Relaxed surfaces of Zn5SiLi4Ga2As8 (P-42m)

Miller indices refer to the conventional cell with roughly a = 5.8 Å, c = 11.4 Å. A slab's termination, or an adsorbate's site, needn't be the most stable one. Unless it was free, the lattice is the bulk crystal's, which may come from another functional.

A (102) slab (24 As, 6 Ga, 12 Li, 3 Si and 15 Zn atoms), relaxed in r2SCAN with the first 20 atoms held:
60
Lattice="5.7804 0 0 0 16.3159 0 0 0 24.3414" pbc="T T F"
Li 0 1.98 11.146
Si 2.89 1.98 11.146
Zn 2.89 6.045 11.131
As 1.431 8.052 11.119
Li 0 10.138 11.146
Ga 2.89 10.138 11.146
As 1.502 16.3 11.109
As 1.502 3.977 11.183
As 1.431 12.225 11.173
Zn 2.89 14.232 11.161
As 4.278 2.009 13.142
As 4.35 6.024 13.138
Zn 0 3.997 13.171
Ga 0 8.09 13.185
Li 2.89 8.09 13.185
As 4.35 10.157 13.233
Zn 0 12.184 13.2
As 4.278 14.172 13.229
Zn 0 16.248 13.185
Li 2.89 16.248 13.185
Li 5.519 6.045 6.647
Li 5.564 14.255 6.701
As 1.423 8 6.85
As 1.328 16.274 6.77
As 1.486 4.196 6.981
As 1.399 12.26 6.989
Zn 2.444 1.923 7.511
Zn 2.477 10.088 7.479
Si 2.564 6.159 7.595
Ga 2.549 14.394 7.593
Zn 0.084 8.128 9.028
As 4.361 10.113 9.028
Zn 0.147 16.299 8.993
As 4.286 1.928 9.123
Li 2.941 4.027 9.129
Zn 5.779 3.997 9.116
As 4.363 6.131 9.066
Ga 0.018 12.198 9.074
Li 2.934 12.209 9.121
As 4.429 14.3 9.159
As 1.502 3.917 15.163
Li 0.036 6.05 15.232
Ga 2.863 6.04 15.232
As 1.558 12.154 15.173
Li 0.02 14.165 15.235
Si 2.861 14.172 15.22
As 1.446 8.146 15.261
As 1.495 16.209 15.263
Zn 2.991 1.91 15.354
Zn 3.06 10.128 15.438
Ga 5.397 3.874 16.704
Zn 5.397 12.019 16.711
Zn 5.33 16.269 16.796
Zn 5.324 8.154 16.863
As 4.137 14.157 17.185
As 4.235 5.963 17.293
As 4.276 1.96 17.494
Li 2.669 3.927 17.637
As 4.271 10.119 17.577
Li 2.669 12.036 17.652

A (110) slab (24 As, 6 Ga, 12 Li, 3 Si and 15 Zn atoms), relaxed in r2SCAN with the first 20 atoms held:
60
Lattice="8.1748 0 0 0 11.5132 0 0 0 24.3589" pbc="T T F"
Zn 0 0 11.117
Si 4.087 0 11.117
As 2.023 4.265 11.117
As 6.151 4.265 11.117
Ga 0 5.757 11.117
Ga 4.087 5.757 11.117
As 2.124 10.078 11.117
As 6.051 10.078 11.117
As 4.087 1.435 13.081
As 0 7.248 13.141
Li 2.044 0 13.161
Li 6.131 0 13.161
As 0 1.435 13.241
Zn 2.044 2.857 13.161
Zn 6.131 2.857 13.161
Li 2.044 5.757 13.161
Li 6.131 5.757 13.161
As 4.087 7.248 13.181
Zn 2.044 8.656 13.161
Zn 6.131 8.656 13.161
As 2.05 4.203 6.835
As 6.125 4.203 6.835
As 1.937 10.05 6.865
As 6.237 10.05 6.865
Ga 0 5.396 7.4
Ga 4.087 5.41 7.37
Si 0 11.176 7.433
Zn 4.087 11.17 7.413
As 0 1.463 8.965
Zn 2.063 2.91 8.994
Zn 6.111 2.91 8.994
As 4.087 7.26 9.036
Zn 2.035 8.695 8.996
Zn 6.14 8.695 8.996
Li 2.044 0.017 9.07
Li 6.131 0.017 9.07
Li 2.048 5.775 9.074
Li 6.127 5.775 9.074
As 0 7.252 9.09
As 4.087 1.447 9.187
As 2.057 4.32 15.216
As 6.117 4.32 15.216
Ga 0 5.771 15.25
As 1.999 10.127 15.222
As 6.176 10.127 15.222
Si 0 11.471 15.204
Zn 4.087 0.136 15.29
Ga 4.087 5.807 15.254
Zn 2.082 2.412 16.665
Zn 6.093 2.412 16.665
Zn 1.959 8.209 16.666
Zn 6.216 8.209 16.666
As 0 1.213 17.196
As 4.087 7.199 17.303
As 0 7.004 17.399
As 4.087 1.405 17.485
Li 2.128 5.564 17.574
Li 6.047 5.564 17.574
Li 2.157 11.304 17.574
Li 6.018 11.304 17.574

A (111) slab (24 As, 6 Ga, 12 Li, 3 Si and 15 Zn atoms), relaxed in r2SCAN with the first 24 atoms held:
60
Lattice="8.1748 0 0 4.0874 12.2172 0 0 0 25.1586" pbc="T T F"
Zn 2.044 6.106 10.425
Zn 6.131 6.106 10.425
As 2.023 1.285 10.882
As 6.151 1.285 10.882
Ga 4.087 2.69 11.381
Ga 8.175 2.69 11.381
Li 6.131 8.799 11.381
Li 10.218 8.799 11.381
As 8.175 10.178 11.785
As 4.087 10.124 11.937
Zn 6.131 11.491 12.337
Zn 10.218 11.491 12.337
As 6.051 6.763 12.827
As 10.299 6.763 12.827
Li 2.044 2.006 13.307
Li 6.131 2.006 13.307
Si 4.087 8.115 13.307
Zn 8.175 8.115 13.307
As 4.087 3.405 13.825
As 8.175 3.418 13.787
Zn 2.044 4.738 14.277
Zn 6.131 4.738 14.277
As 6.151 12.134 14.734
As 10.198 12.134 14.734
As 2.047 2.551 6.871
As 6.128 2.551 6.871
Li 6.063 10.027 7.201
Li 10.287 10.027 7.201
Ga 4.087 3.525 7.739
Ga 8.175 3.508 7.76
As 8.175 11.325 8.018
As 4.087 11.438 8.032
Zn 2.053 0.523 8.443
Zn 6.122 0.523 8.443
As 6.243 8.108 8.923
As 10.107 8.108 8.923
Li 2.048 3.338 9.444
Li 6.127 3.338 9.444
Zn 4.087 9.434 9.452
Si 8.175 9.45 9.471
As 4.087 4.762 9.934
As 8.175 4.752 9.972
Li 6.275 7.275 15.23
Li 10.075 7.275 15.23
Ga 4.087 1.337 15.307
Ga 8.175 1.298 15.296
Zn 6.142 9.958 15.618
Zn 10.207 9.958 15.618
As 4.087 8.669 15.681
As 8.175 8.725 15.982
As 1.926 5.359 16.775
As 6.249 5.359 16.775
Zn 4.087 6.421 16.793
Li 2.116 0.327 17.422
Li 6.059 0.327 17.422
Si 8.175 6.692 17.413
Zn 1.978 3.095 17.538
Zn 6.196 3.095 17.538
As 8.175 1.713 17.729
As 4.087 1.896 17.707

A (112) slab (32 As, 8 Ga, 16 Li, 4 Si and 20 Zn atoms), relaxed in r2SCAN with the first 40 atoms held:
80
Lattice="8.1748 0 0 0 14.1202 0 0 0 25.7368" pbc="T T F"
Li 2.044 3.511 10.363
Li 6.131 3.511 10.363
Li 2.044 10.571 10.363
Li 6.131 10.571 10.363
As 0 11.787 11.128
As 2.064 1.111 11.166
As 6.111 1.111 11.166
As 0 4.738 11.21
As 4.087 4.715 11.243
As 2.124 8.218 11.198
As 6.051 8.218 11.198
As 4.087 11.694 11.259
Ga 0 2.327 12.029
Ga 4.087 2.327 12.029
Zn 2.044 5.875 12.041
Zn 6.131 5.875 12.041
Zn 0 9.388 12.029
Si 4.087 9.388 12.029
Zn 2.044 12.9 12.017
Zn 6.131 12.9 12.017
Li 2.044 1.144 13.695
Li 6.131 1.144 13.695
Li 2.044 8.204 13.695
Li 6.131 8.204 13.695
As 4.087 2.372 14.542
As 1.963 5.851 14.531
As 6.211 5.851 14.531
As 4.087 9.421 14.461
As 2.023 12.865 14.498
As 6.151 12.865 14.498
As 0 2.348 14.575
As 0 9.328 14.592
Zn 2.044 10.534 15.35
Zn 6.131 10.534 15.35
Zn 2.044 3.508 15.374
Zn 6.131 3.508 15.374
Si 0 7.021 15.362
Zn 4.087 7.021 15.362
Ga 0 14.081 15.362
Ga 4.087 14.081 15.362
Li 2.033 5.919 6.684
Li 6.141 5.919 6.684
Li 2.081 12.981 6.66
Li 6.094 12.981 6.66
As 2.051 3.533 7.778
As 6.124 3.533 7.778
As 0 7.062 7.84
As 4.087 7.056 7.782
As 1.923 10.664 7.806
As 6.251 10.664 7.806
As 0 14.01 7.831
As 4.087 14.101 7.804
Zn 2.046 1.141 8.604
Zn 6.129 1.141 8.604
Zn 2.061 8.242 8.625
Zn 6.113 8.242 8.625
Ga 0 4.727 8.685
Ga 4.087 4.744 8.68
Si 0 11.799 8.722
Zn 4.087 11.766 8.71
Li 2.171 5.767 16.981
Li 6.004 5.767 16.981
Li 1.884 12.81 16.999
Li 6.29 12.81 16.999
As 0 6.981 17.78
As 0 0 17.943
As 4.087 13.96 17.925
As 2.181 3.523 17.951
As 5.994 3.523 17.951
As 4.087 6.931 18.042
As 1.915 10.558 17.95
As 6.26 10.558 17.95
Zn 2.081 8.237 18.126
Zn 6.094 8.237 18.126
Zn 2.068 1.186 18.157
Zn 6.107 1.186 18.157
Zn 0 4.514 18.238
Ga 4.087 11.46 18.206
Si 4.087 4.642 18.995
Ga 0 11.811 19.464

A (110) slab (48 As, 12 Ga, 24 Li, 6 Si and 30 Zn atoms), relaxed in r2SCAN:
120
Lattice="8.1748 0 0 0 23.0264 0 0 0 26.483" pbc="T T F"
Li 1.954 22.832 6.733
Li 6.221 22.832 6.733
As 0 1.455 6.836
Li 1.96 5.681 6.758
Li 6.215 5.681 6.758
As 4.087 7.155 6.964
As 4.087 1.288 7.146
As 0 7.341 7.084
Zn 1.997 2.445 7.669
Zn 6.177 2.445 7.669
Zn 2.124 8.352 7.667
Zn 6.05 8.352 7.667
As 2.131 21.574 8.937
As 6.044 21.574 8.937
Zn 0 0.021 8.961
As 2.039 15.728 8.983
As 6.136 15.728 8.983
As 2.031 4.409 9.096
As 6.143 4.409 9.096
Ga 0 5.889 9.084
Ga 4.087 5.862 9.076
Si 4.087 22.948 9.081
As 2.106 10.262 9.159
As 6.068 10.262 9.159
Ga 0 16.938 9.526
Zn 0 11.421 9.635
Si 4.087 11.403 9.56
Ga 4.087 16.932 9.553
Li 2.023 0.032 10.951
Li 6.152 0.032 10.951
As 4.087 1.49 11.046
Zn 2.039 20.228 10.955
Zn 6.136 20.228 10.955
Zn 2.05 2.91 11.131
Zn 6.124 2.91 11.131
As 0 1.495 11.158
Li 2.055 5.825 11.166
Li 6.12 5.825 11.166
As 0 7.324 11.183
As 4.087 7.355 11.204
As 4.087 13.052 11.166
Zn 2.013 14.516 11.172
Zn 6.162 14.516 11.172
Li 2.043 17.342 11.227
Li 6.132 17.342 11.227
As 0 18.793 11.162
As 4.087 18.804 11.204
Zn 2.03 8.74 11.326
Zn 6.145 8.74 11.326
Li 2.06 11.615 11.422
Li 6.115 11.615 11.422
As 0 13.052 11.44
Zn 4.087 0.006 13.023
Si 0 0.073 13.073
As 1.954 21.64 13.103
As 6.22 21.64 13.103
As 2.067 4.328 13.198
As 6.107 4.328 13.198
Ga 0 5.817 13.222
Ga 4.087 5.839 13.213
As 2.067 15.841 13.285
As 6.107 15.841 13.285
Ga 0 17.33 13.261
Ga 4.087 17.352 13.27
As 1.954 10.127 13.38
As 6.22 10.127 13.38
Si 0 11.586 13.41
Zn 4.087 11.519 13.46
As 0 1.539 15.043
Li 2.06 0.101 15.061
Li 6.115 0.101 15.061
Zn 2.03 20.253 15.157
Zn 6.145 20.253 15.157
As 4.087 1.539 15.317
Zn 2.013 3.003 15.311
Zn 6.162 3.003 15.311
Li 2.043 5.828 15.256
Li 6.132 5.828 15.256
As 0 7.279 15.321
As 4.087 7.291 15.279
As 0 13.009 15.325
Li 2.055 17.338 15.317
Li 6.12 17.338 15.317
As 0 18.837 15.3
As 4.087 18.868 15.279
As 4.087 13.003 15.437
Zn 2.05 14.423 15.352
Zn 6.124 14.423 15.352
Zn 2.039 8.714 15.528
Zn 6.136 8.714 15.528
Li 2.023 11.545 15.532
Li 6.152 11.545 15.532
Zn 0 22.935 16.848
Ga 4.087 5.419 16.93
Si 4.087 22.916 16.923
Ga 0 5.424 16.957
As 2.106 21.775 17.324
As 6.068 21.775 17.324
Si 4.087 11.435 17.402
As 2.031 15.922 17.387
As 6.143 15.922 17.387
Ga 0 17.402 17.399
Ga 4.087 17.375 17.407
As 2.039 4.215 17.5
As 6.136 4.215 17.5
As 2.131 10.061 17.546
As 6.044 10.061 17.546
Zn 0 11.534 17.522
Zn 1.997 13.958 18.814
Zn 6.177 13.958 18.814
Zn 2.124 19.865 18.816
Zn 6.05 19.865 18.816
As 4.087 12.801 19.337
As 0 18.855 19.399
As 4.087 18.668 19.519
As 0 12.968 19.647
Li 1.954 11.319 19.75
Li 6.221 11.319 19.75
Li 1.96 17.194 19.725
Li 6.215 17.194 19.725
